Relaxed point defects in CaNd2Os3Si9 (Cmmm)

Each is one defect in a periodic cell, named by the atoms that it adds and removes. Nearby atoms may have rearranged, and its site needn't be the most stable one. Unless it was free, the lattice is the bulk crystal's, which may come from another functional.

One Nd vacancy (Ca6Nd11Os18Si54), relaxed in r2SCAN:
89
Lattice="12.4271 0 0 -6.2136 10.8291 0 0 0 12.6169" pbc="T T T"
Os 0 2.295 0.007
Os 4.144 2.325 -0.001
Os 8.283 2.325 -0.001
Si -2.047 6.128 0.032
Si 2.047 6.128 0.032
Si 6.214 6.153 0.004
Os -2.017 8.507 0.041
Os 2.017 8.507 0.041
Si -4.108 9.608 0.099
Si 4.108 9.608 0.099
Si 0 1.178 2.112
Si 4.078 1.233 2.117
Si 8.349 1.233 2.117
Nd -2.045 3.724 2.092
Nd 2.045 3.724 2.092
Nd 6.214 3.718 2.116
Nd 4.125 7.111 2.103
Nd 8.303 7.111 2.103
Si 6.214 9.617 2.117
Si -2.14 9.671 2.114
Si 2.14 9.671 2.114
Si -2.013 6.128 4.132
Si 2.013 6.128 4.132
Si -4.104 9.6 4.142
Si 4.104 9.6 4.142
Si 2.078 1.173 4.192
Si 10.349 1.173 4.192
Os 0 2.304 4.22
Os 4.127 2.345 4.221
Os 8.3 2.345 4.221
Si 0 4.662 4.227
Si 4.105 4.706 4.187
Si 8.322 4.706 4.187
Si 6.214 6.157 4.168
Os -1.996 8.501 4.18
Os 1.996 8.501 4.18
Os 6.214 8.509 4.236
Si 6.214 1.264 4.339
Si 0 9.716 4.311
Si 0 1.186 6.308
Si 4.203 1.178 6.305
Si 8.224 1.178 6.305
Ca -2.069 3.69 6.319
Ca 2.069 3.69 6.319
Ca 6.214 3.751 6.313
Ca 0 7.106 6.333
Ca 4.115 7.136 6.284
Ca 8.312 7.136 6.284
Si -2.017 9.614 6.288
Si 2.017 9.614 6.288
Si 6.214 9.627 6.318
Si 6.214 1.187 8.304
Si 2.071 1.191 8.447
Si 10.357 1.191 8.447
Os 0 2.318 8.385
Os 4.147 2.316 8.402
Os 8.28 2.316 8.402
Si 0 4.676 8.439
Si 4.145 4.68 8.439
Si 8.282 4.68 8.439
Si -2.082 6.146 8.439
Si 2.082 6.146 8.439
Si 6.214 6.129 8.448
Os -2.089 8.507 8.393
Os 2.089 8.507 8.393
Os 6.214 8.487 8.405
Si -4.151 9.627 8.369
Si 4.151 9.627 8.369
Si 0 9.623 8.499
Si 0 1.191 10.501
Si 4.066 1.187 10.509
Si 8.361 1.187 10.509
Nd -2.063 3.716 10.514
Nd 2.063 3.716 10.514
Nd 6.214 3.691 10.499
Nd 0 7.073 10.52
Nd 4.109 7.156 10.541
Nd 8.318 7.156 10.541
Si -1.908 9.625 10.521
Si 1.908 9.625 10.521
Si 6.214 9.635 10.498
Si 0 9.702 12.424
Si 2.079 1.174 12.598
Si 10.348 1.174 12.598
Si 6.214 1.253 12.595
Si 0 4.656 12.565
Si 4.132 4.694 12.613
Si 8.295 4.694 12.613
Os 6.214 8.52 12.603
